Relaxed structures: Fm-3m NbN(100) on P21/c NdCuS2(110)

7 cells of NbN(100) on 1 of NdCuS2(110), with [013] along [001]; the film is strained by +0.9% and −4.0% in the plane and +0.9% along its normal. The learned potential PET-MAD placed the film on the substrate, for up to three pairs of terminations. DFT then relaxed up to 6 Å on each side of the interface, with the rest of the substrate held and the rest of the film rigid, and the same atoms of each slab alone.

The interface (20 Cu, 42 N, 42 Nb, 20 Nd and 40 S atoms), relaxed in r2SCAN+rVV10:
164
Lattice="6.8261 0 0 -0.8944 9.6349 0 0 0 50.4" pbc="T T F"
S 3.732 1.719 6.614
Nd 3.576 8.6 7.435
S 1.61 6.615 7.822
S 0.257 0.177 7.942
Nd 3.399 4.298 7.911
Cu 5.5 1.812 7.961
Cu 2.142 1.362 8.153
S 5.097 6.43 8.266
Cu 0.975 8.444 9.225
S 5.298 3.245 9.67
S 1.854 2.962 9.775
S 3.059 9.309 10
Nd 0.269 5.397 10.107
Cu 4.393 7.395 10.247
Nd -0.073 1.004 10.721
S -0.304 7.911 11.244
S 2.955 5.908 11.554
Nd 3.66 3.179 12.082
Cu 5.084 6.409 12.575
Nd 2.415 8.503 12.673
S 1.704 1.251 12.934
S 6.361 4.469 12.864
S 5.117 0.988 13.169
Cu 1.67 5.412 13.469
Cu 1.013 3.054 14.205
S 4.392 7.477 14.505
S 0.979 7.215 14.74
S 3.149 3.996 14.81
Nd -0.626 9.598 15.001
Cu 4.426 2.057 15.099
Nd 5.828 5.283 15.562
S 6.562 2.556 16.102
S 2.948 0.571 16.361
Nd 2.787 7.479 16.902
Cu 5.084 1.07 17.364
Nd 2.415 3.164 17.462
S 0.81 5.547 17.723
S 5.466 8.765 17.653
S 4.223 5.285 17.959
Cu 1.67 0.073 18.258
Cu 0.118 7.35 18.994
S 4.392 2.139 19.294
S 0.979 1.876 19.529
S 2.254 8.293 19.599
Nd 6.2 4.259 19.79
Cu 3.531 6.353 19.889
Nd 4.934 9.579 20.351
S 5.667 6.853 20.891
S 2.053 4.867 21.15
Nd 2.787 2.14 21.691
Cu 4.189 5.367 22.153
Nd 1.521 7.461 22.251
S 5.466 3.427 22.442
S 0.81 0.209 22.512
S 3.329 9.581 22.748
Cu 0.776 4.369 23.048
Cu 0.118 2.012 23.783
S 3.498 6.435 24.083
S 0.084 6.172 24.318
S 2.254 2.954 24.388
Nd 5.305 8.555 24.579
Cu 3.531 1.014 24.678
Nd 4.889 4.255 25.149
S 5.663 1.509 25.703
S 1.279 9.262 26.132
Nd 1.883 6.489 26.515
Nd 1.43 2.199 26.938
Cu 4.405 0.004 27.117
S 4.579 7.6 27.11
S -0.113 4.446 27.243
S 3.263 4.178 27.607
Cu 6.14 6.28 28.311
Cu 1.337 9.363 28.562
S 1.174 7.21 29.238
S 4.064 0.739 29.374
Nd 5.284 3.196 29.417
Cu 2.808 5.684 29.37
S 0.73 1.534 29.547
Nd 5.338 8.726 29.664
S 4.881 5.882 30.142
N 5.117 2.57 31.972
N 2.266 0.993 32.1
N 1.042 3.835 32.087
N 5.413 9.269 32.072
N -0.089 6.67 32.207
N 2.677 7.934 32.247
Nb 4.285 0.491 32.298
Nb 0.321 1.753 32.254
Nb 3.003 2.995 32.41
Nb 5.865 4.702 32.416
Nb 4.655 7.098 32.438
Nb 0.706 8.635 32.416
N 3.761 5.071 32.463
Nb 1.811 5.845 32.456
Nb 5.117 2.388 34.285
Nb 5.431 9.47 34.285
Nb 2.282 1.098 34.353
Nb 1.021 3.817 34.363
Nb -0.161 6.602 34.433
Nb 2.647 7.84 34.443
N 4.261 0.331 34.518
N 3.101 3.166 34.531
Nb 3.859 5.348 34.545
N 0.61 8.66 34.543
N 0.308 1.807 34.575
N 5.838 4.494 34.603
N 1.795 5.824 34.634
N 4.714 7.403 34.646
N 2.268 1.036 36.633
N 5.066 2.402 36.584
N 1.047 3.764 36.645
N 5.408 9.318 36.606
N -0.202 6.523 36.695
N 2.584 7.914 36.691
N 3.839 5.173 36.75
Nb 4.278 0.329 36.903
Nb 0.233 1.696 36.918
Nb 3.048 3.064 36.906
Nb 5.845 4.417 36.908
Nb 1.783 5.798 36.938
Nb 4.62 7.253 36.881
Nb 0.569 8.588 36.91
N 4.461 0.682 38.985
Nb 2.446 1.37 38.985
N 0.432 2.058 38.985
Nb 5.244 2.747 38.985
N 3.23 3.435 38.985
Nb 1.216 4.123 38.985
N 6.028 4.811 38.985
Nb 4.013 5.5 38.985
N 1.999 6.188 38.985
Nb -0.015 6.876 38.985
N 4.797 7.564 38.985
Nb 2.783 8.252 38.985
N 0.769 8.941 38.985
Nb 5.58 9.629 38.985
N 2.449 1.371 41.156
N 5.247 2.747 41.156
N 1.218 4.123 41.156
N 4.016 5.5 41.156
N -0.012 6.876 41.156
N 2.785 8.253 41.156
N 5.583 9.629 41.156
Nb 4.463 0.681 41.363
Nb 0.435 2.058 41.363
Nb 3.232 3.434 41.363
Nb 6.03 4.811 41.363
Nb 2.002 6.187 41.363
Nb 4.799 7.564 41.363
Nb 0.771 8.94 41.363
Nb 2.455 1.363 43.291
Nb 5.253 2.74 43.291
Nb 1.225 4.116 43.291
Nb 4.022 5.493 43.291
Nb -0.006 6.869 43.291
Nb 2.791 8.245 43.291
Nb 5.589 9.622 43.291
N 4.472 0.678 43.582
N 0.443 2.054 43.582
N 3.241 3.431 43.582
N 6.039 4.807 43.582
N 2.01 6.184 43.582
N 4.808 7.56 43.582
N 0.78 8.937 43.582

The slab of P21/c NdCuS2(110) alone (20 Cu, 20 Nd and 40 S atoms), relaxed in r2SCAN+rVV10:
80
Lattice="6.8261 0 0 -0.8944 9.6349 0 0 0 38.4" pbc="T T F"
S 3.732 1.719 7.156
Nd 3.576 8.6 7.976
S 1.61 6.615 8.364
S 0.257 0.177 8.484
Cu 5.5 1.812 8.503
Nd 3.399 4.298 8.453
Cu 2.142 1.362 8.695
S 5.097 6.43 8.807
Cu 0.975 8.444 9.767
S 5.298 3.245 10.212
S 1.854 2.962 10.317
S 3.059 9.309 10.542
Nd 0.269 5.397 10.649
Cu 4.393 7.395 10.789
Nd -0.073 1.004 11.263
S -0.304 7.911 11.786
S 2.955 5.908 12.096
Nd 3.66 3.179 12.624
Cu 5.084 6.409 13.117
Nd 2.415 8.503 13.215
S 6.361 4.469 13.406
S 1.704 1.251 13.476
S 5.117 0.988 13.711
Cu 1.67 5.412 14.011
Cu 1.013 3.054 14.746
S 4.392 7.477 15.046
S 0.979 7.215 15.282
S 3.149 3.996 15.352
Nd -0.626 9.598 15.543
Cu 4.426 2.057 15.641
Nd 5.828 5.283 16.103
S 6.562 2.556 16.644
S 2.948 0.571 16.903
Nd 2.787 7.479 17.444
Cu 5.084 1.07 17.906
Nd 2.415 3.164 18.004
S 5.466 8.765 18.195
S 0.81 5.547 18.265
S 4.223 5.285 18.5
Cu 1.67 0.073 18.8
Cu 0.118 7.35 19.536
S 4.392 2.139 19.836
S 0.979 1.876 20.071
S 2.254 8.293 20.141
Nd 6.2 4.259 20.332
Cu 3.531 6.353 20.43
Nd 4.934 9.579 20.892
S 5.667 6.853 21.433
S 2.053 4.867 21.692
Nd 2.787 2.14 22.233
Cu 4.189 5.367 22.695
Nd 1.521 7.461 22.793
S 5.466 3.427 22.984
S 0.81 0.209 23.054
S 3.329 9.581 23.29
Cu 0.776 4.369 23.59
Cu 0.118 2.012 24.325
S 3.498 6.435 24.625
S 2.254 2.954 24.93
S 0.084 6.172 24.86
Nd 5.305 8.555 25.121
Cu 3.531 1.014 25.22
Nd 4.939 4.258 25.672
S 5.685 1.523 26.248
S 1.196 9.181 26.388
Nd 1.858 6.53 27.049
Cu 3.298 9.585 27.436
Nd 1.485 1.986 27.611
S 4.53 7.664 27.676
S -0.047 4.446 27.92
S 3.259 4.181 28.019
S 3.538 0.954 29.405
Cu -0.223 5.945 29.627
Nd 5.178 3.205 29.733
Cu 3.224 5.597 29.744
S 1.607 7.145 29.927
Cu 0.869 9.215 29.87
S 0.117 1.008 30.111
Nd 4.293 8.454 30.181
S 4.968 5.667 31.116

The strained slab of Fm-3m NbN(100) alone (42 N and 42 Nb atoms), relaxed in r2SCAN+rVV10:
84
Lattice="6.8261 0 0 -0.8944 9.6349 0 0 0 25.6" pbc="T T F"
N 5.598 2.117 7.036
N 4.391 4.899 7.005
N 5.931 8.981 6.991
N 2.824 0.764 7.078
N 1.555 3.461 7.053
N 0.352 6.245 7.083
N 3.127 7.616 7.066
Nb 4.832 0.066 7.394
Nb 0.777 1.379 7.385
Nb 3.601 2.873 7.389
Nb 6.378 4.175 7.394
Nb 2.363 5.532 7.396
Nb 5.158 6.953 7.383
Nb 1.122 8.337 7.399
Nb 5.578 2.069 9.344
Nb 4.346 4.809 9.337
Nb 5.924 8.98 9.336
Nb 2.781 0.61 9.361
Nb 1.551 3.53 9.358
Nb 0.31 6.105 9.364
Nb 3.124 7.669 9.36
N 4.827 0.049 9.549
N 0.801 1.426 9.506
N 3.54 2.736 9.508
N 6.329 4.092 9.549
N 2.379 5.591 9.528
N 5.137 6.9 9.501
N 1.059 8.194 9.529
N 2.817 0.767 11.605
N 5.617 2.148 11.593
N 1.587 3.527 11.602
N 4.383 4.9 11.59
N 0.354 6.27 11.604
N 3.158 7.661 11.604
N 5.95 9.031 11.588
Nb 0.815 1.483 11.85
Nb 3.612 2.852 11.845
Nb 5.178 6.987 11.846
Nb 1.145 8.348 11.843
Nb 4.848 0.114 11.862
Nb 6.406 4.227 11.854
Nb 2.386 5.615 11.853
Nb 2.628 0.438 13.923
N 0.614 1.126 13.923
Nb 5.426 1.814 13.923
N 3.412 2.502 13.923
Nb 1.397 3.191 13.923
N 6.209 3.879 13.923
Nb 4.195 4.567 13.923
N 2.181 5.255 13.923
Nb 0.167 5.944 13.923
N 4.979 6.632 13.923
Nb 2.964 7.32 13.923
N 0.95 8.008 13.923
Nb 5.762 8.696 13.923
N 3.748 9.384 13.923
N 2.631 0.438 16.094
N 5.428 1.815 16.094
N 1.4 3.191 16.094
N 4.198 4.567 16.094
N 0.169 5.944 16.094
N 2.967 7.32 16.094
N 5.765 8.697 16.094
Nb 0.616 1.125 16.301
Nb 3.414 2.502 16.301
Nb 6.212 3.878 16.301
Nb 2.183 5.255 16.301
Nb 4.981 6.631 16.301
Nb 0.953 8.008 16.301
Nb 3.75 9.384 16.301
Nb 2.637 0.431 18.23
Nb 5.435 1.807 18.23
Nb 1.406 3.184 18.23
Nb 4.204 4.56 18.23
Nb 0.175 5.937 18.23
Nb 2.973 7.313 18.23
Nb 5.771 8.689 18.23
N 0.625 1.122 18.52
N 3.423 2.498 18.52
N 6.22 3.875 18.52
N 2.192 5.251 18.52
N 4.99 6.628 18.52
N 0.961 8.004 18.52
N 3.759 9.38 18.52
